Relaxed structures: R-3m CdCl2(0001) on P63/mmc K3P(10-10)

9 cells of CdCl2(0001) on 2 of K3P(10-10), with [11-20] along [1-210]; the film is strained by −0.1% and −2.1% in the plane and +1.3% along its normal. The learned potential PET-MAD placed the film on the substrate, for up to three pairs of terminations. DFT then relaxed up to 6 Å on each side of the interface, with the rest of the substrate held and the rest of the film rigid, and the same atoms of each slab alone.

The interface (36 Cd, 72 Cl, 60 K and 20 P atoms), relaxed in r2SCAN+rVV10:
188
Lattice="-11.2835 0 0 -5.6418 -9.967 0 0 0 60.48" pbc="T T F"
K -8.458 -2.489 6.728
K -2.816 -2.489 6.728
K -11.288 -5.723 8.247
K -5.646 -5.723 8.247
K -11.285 -9.231 8.256
K -5.644 -9.231 8.256
P -11.294 -2.496 8.498
P -5.652 -2.496 8.498
P -14.11 -7.479 9.877
P -8.468 -7.479 9.877
K -8.47 -4.197 10.047
K -2.828 -4.197 10.047
K -8.466 -0.791 10.054
K -2.824 -0.791 10.054
K -11.287 -7.477 11.547
K -5.645 -7.477 11.547
K -11.284 -2.501 11.712
K -5.642 -2.501 11.712
K -14.104 -9.159 13.282
K -8.463 -9.159 13.282
K -14.104 -5.792 13.282
K -8.463 -5.792 13.282
P -8.463 -2.492 13.282
P -2.821 -2.492 13.282
P -11.283 -7.475 14.91
P -5.642 -7.475 14.91
K -11.283 -4.175 14.91
K -5.642 -4.175 14.91
K -11.284 -0.808 14.91
K -5.642 -0.808 14.91
K -14.104 -7.475 16.539
K -8.463 -7.475 16.539
K -8.463 -2.492 16.539
K -2.821 -2.492 16.539
K -11.284 -9.159 18.168
K -5.642 -9.159 18.168
K -11.284 -5.792 18.168
K -5.642 -5.792 18.168
P -11.283 -2.492 18.168
P -5.642 -2.492 18.168
P -14.104 -7.475 19.796
P -8.463 -7.475 19.796
K -8.463 -4.175 19.796
K -2.821 -4.175 19.796
K -8.463 -0.808 19.796
K -2.821 -0.808 19.796
K -11.283 -7.475 21.425
K -5.642 -7.475 21.425
K -11.283 -2.492 21.425
K -5.642 -2.492 21.425
K -14.104 -9.159 23.054
K -8.463 -9.159 23.054
K -14.104 -5.792 23.054
K -8.463 -5.792 23.054
P -8.463 -2.492 23.054
P -2.821 -2.492 23.054
P -11.283 -7.475 24.682
P -5.642 -7.475 24.682
K -11.283 -4.175 24.682
K -5.642 -4.175 24.682
K -11.284 -0.808 24.682
K -5.642 -0.808 24.682
K -14.08 -7.465 26.241
K -8.478 -7.442 26.24
K -8.444 -2.469 26.569
K -2.85 -2.458 26.556
K -5.64 -9.136 27.825
K -5.621 -5.751 27.911
K -11.269 -9.13 27.966
K -11.273 -5.596 27.966
P -11.298 -2.366 28.067
P -5.645 -2.471 28.233
P -14.085 -7.441 29.345
P -8.425 -7.439 29.346
K -8.375 -0.669 30.033
K -2.866 -0.665 30.035
K -8.09 -4.3 30.22
K -3.104 -4.287 30.189
K -5.608 -7.804 31.01
K -11.251 -7.114 31.019
Cl -5.607 -5.629 33.193
Cl -11.247 -2.336 33.229
Cl -7.517 -2.334 33.174
Cl -3.694 -2.334 33.172
Cl -15.005 -9.031 33.263
Cl -7.488 -9.03 33.266
Cl -13.094 -5.668 33.262
Cl -9.399 -5.668 33.263
Cl -11.247 -9.038 33.362
Cd -5.607 -3.429 34.706
Cd -15.002 -6.782 34.756
Cd -7.495 -6.782 34.76
Cd -13.111 -3.451 34.75
Cd -9.387 -3.451 34.751
Cd -11.247 -0.162 34.811
Cd -7.507 -0.163 34.836
Cd -3.705 -0.164 34.836
Cd -11.249 -6.775 34.941
Cl -5.607 -7.888 36.194
Cl -7.479 -4.56 36.162
Cl -3.737 -4.561 36.161
Cl -9.37 -1.288 36.248
Cl -5.607 -1.295 36.224
Cl -1.843 -1.288 36.248
Cl -13.172 -7.918 36.261
Cl -9.327 -7.918 36.261
Cl -11.249 -4.534 36.259
Cl -15.005 -6.759 39.186
Cl -11.244 -6.759 39.186
Cl -7.483 -6.759 39.186
Cl -13.125 -3.437 39.186
Cl -9.364 -3.437 39.186
Cl -5.602 -3.437 39.186
Cl -11.244 -0.114 39.186
Cl -7.483 -0.114 39.186
Cl -3.722 -0.114 39.186
Cd -13.126 -7.872 40.648
Cd -9.365 -7.872 40.648
Cd -5.603 -7.872 40.648
Cd -11.245 -4.549 40.648
Cd -7.484 -4.549 40.648
Cd -3.723 -4.549 40.648
Cd -9.365 -1.227 40.648
Cd -5.603 -1.227 40.648
Cd -1.842 -1.227 40.648
Cl -15.006 -8.985 42.109
Cl -11.245 -8.985 42.109
Cl -7.484 -8.985 42.109
Cl -13.125 -5.662 42.109
Cl -9.364 -5.662 42.109
Cl -5.603 -5.662 42.109
Cl -11.245 -2.34 42.109
Cl -7.484 -2.34 42.109
Cl -3.722 -2.34 42.109
Cl -13.125 -7.866 45.055
Cl -9.364 -7.866 45.055
Cl -5.602 -7.866 45.055
Cl -11.244 -4.544 45.055
Cl -7.483 -4.544 45.055
Cl -3.722 -4.544 45.055
Cl -9.364 -1.222 45.055
Cl -5.602 -1.222 45.055
Cl -1.841 -1.222 45.055
Cd -15.006 -8.979 46.517
Cd -11.245 -8.979 46.517
Cd -7.484 -8.979 46.517
Cd -13.126 -5.657 46.517
Cd -9.365 -5.657 46.517
Cd -5.603 -5.657 46.517
Cd -11.245 -2.334 46.517
Cd -7.484 -2.334 46.517
Cd -3.723 -2.334 46.517
Cl -15.006 -6.77 47.979
Cl -11.245 -6.77 47.979
Cl -7.484 -6.77 47.979
Cl -13.125 -3.448 47.979
Cl -9.364 -3.448 47.979
Cl -5.603 -3.448 47.979
Cl -11.245 -0.125 47.979
Cl -7.484 -0.125 47.979
Cl -3.722 -0.125 47.979
Cl -15.009 -8.955 50.931
Cl -11.248 -8.955 50.931
Cl -7.487 -8.955 50.931
Cl -13.128 -5.633 50.931
Cl -9.367 -5.633 50.931
Cl -5.606 -5.633 50.931
Cl -11.248 -2.311 50.931
Cl -7.487 -2.311 50.931
Cl -3.726 -2.311 50.931
Cd -15.011 -6.746 52.388
Cd -11.25 -6.746 52.388
Cd -7.488 -6.746 52.388
Cd -13.13 -3.423 52.388
Cd -9.369 -3.423 52.388
Cd -5.608 -3.423 52.388
Cd -11.25 -0.101 52.388
Cd -7.488 -0.101 52.388
Cd -3.727 -0.101 52.388
Cl -13.131 -7.859 53.852
Cl -9.37 -7.859 53.852
Cl -5.609 -7.859 53.852
Cl -11.251 -4.537 53.852
Cl -7.489 -4.537 53.852
Cl -3.728 -4.537 53.852
Cl -9.37 -1.214 53.852
Cl -5.609 -1.214 53.852
Cl -1.848 -1.214 53.852

The strained slab of R-3m CdCl2(0001) alone (36 Cd and 72 Cl atoms), relaxed in r2SCAN+rVV10:
108
Lattice="-11.2835 0 0 -5.6418 -9.967 0 0 0 33.6" pbc="T T F"
Cl -15.003 -8.999 6.519
Cl -11.246 -8.998 6.52
Cl -7.482 -8.997 6.518
Cl -13.123 -5.677 6.518
Cl -9.363 -5.677 6.52
Cl -5.602 -5.678 6.519
Cl -11.245 -2.353 6.52
Cl -7.483 -2.356 6.521
Cl -3.722 -2.356 6.518
Cd -15.003 -6.788 7.981
Cd -11.243 -6.788 7.985
Cd -7.481 -6.788 7.985
Cd -13.124 -3.466 7.985
Cd -9.364 -3.465 7.985
Cd -5.602 -3.467 7.984
Cd -11.242 -0.142 7.983
Cd -7.482 -0.144 7.987
Cd -3.721 -0.143 7.981
Cl -13.124 -7.9 9.441
Cl -9.363 -7.902 9.442
Cl -5.6 -7.899 9.441
Cl -11.245 -4.579 9.444
Cl -7.483 -4.577 9.442
Cl -3.721 -4.579 9.442
Cl -9.365 -1.257 9.444
Cl -5.6 -1.258 9.441
Cl -1.841 -1.256 9.44
Cl -15.002 -6.758 12.416
Cl -11.241 -6.758 12.416
Cl -7.48 -6.758 12.416
Cl -13.122 -3.436 12.416
Cl -9.361 -3.436 12.416
Cl -5.599 -3.436 12.416
Cl -11.241 -0.114 12.416
Cl -7.48 -0.114 12.416
Cl -3.719 -0.114 12.416
Cd -13.123 -7.871 13.878
Cd -9.362 -7.871 13.878
Cd -5.6 -7.871 13.878
Cd -11.242 -4.549 13.878
Cd -7.481 -4.549 13.878
Cd -3.72 -4.549 13.878
Cd -9.362 -1.226 13.878
Cd -5.6 -1.226 13.878
Cd -1.839 -1.226 13.878
Cl -15.003 -8.984 15.34
Cl -11.242 -8.984 15.34
Cl -7.481 -8.984 15.34
Cl -13.122 -5.662 15.34
Cl -9.361 -5.662 15.34
Cl -5.6 -5.662 15.34
Cl -11.242 -2.34 15.34
Cl -7.481 -2.34 15.34
Cl -3.719 -2.34 15.34
Cl -13.122 -7.866 18.286
Cl -9.361 -7.866 18.286
Cl -5.599 -7.866 18.286
Cl -11.241 -4.543 18.286
Cl -7.48 -4.543 18.286
Cl -3.719 -4.543 18.286
Cl -9.361 -1.221 18.286
Cl -5.599 -1.221 18.286
Cl -1.838 -1.221 18.286
Cd -15.003 -8.979 19.748
Cd -11.242 -8.979 19.748
Cd -7.481 -8.979 19.748
Cd -13.123 -5.656 19.748
Cd -9.362 -5.656 19.748
Cd -5.6 -5.656 19.748
Cd -11.242 -2.334 19.748
Cd -7.481 -2.334 19.748
Cd -3.72 -2.334 19.748
Cl -15.003 -6.769 21.21
Cl -11.242 -6.769 21.21
Cl -7.481 -6.769 21.21
Cl -13.122 -3.447 21.21
Cl -9.361 -3.447 21.21
Cl -5.6 -3.447 21.21
Cl -11.242 -0.125 21.21
Cl -7.481 -0.125 21.21
Cl -3.719 -0.125 21.21
Cl -15.006 -8.955 24.162
Cl -11.245 -8.955 24.162
Cl -7.484 -8.955 24.162
Cl -13.125 -5.632 24.162
Cl -9.364 -5.632 24.162
Cl -5.603 -5.632 24.162
Cl -11.245 -2.31 24.162
Cl -7.484 -2.31 24.162
Cl -3.722 -2.31 24.162
Cd -15.008 -6.745 25.619
Cd -11.247 -6.745 25.619
Cd -7.485 -6.745 25.619
Cd -13.127 -3.423 25.619
Cd -9.366 -3.423 25.619
Cd -5.605 -3.423 25.619
Cd -11.247 -0.101 25.619
Cd -7.485 -0.101 25.619
Cd -3.724 -0.101 25.619
Cl -13.128 -7.858 27.082
Cl -9.367 -7.858 27.082
Cl -5.606 -7.858 27.082
Cl -11.248 -4.536 27.082
Cl -7.486 -4.536 27.082
Cl -3.725 -4.536 27.082
Cl -9.367 -1.214 27.082
Cl -5.606 -1.214 27.082
Cl -1.845 -1.214 27.082
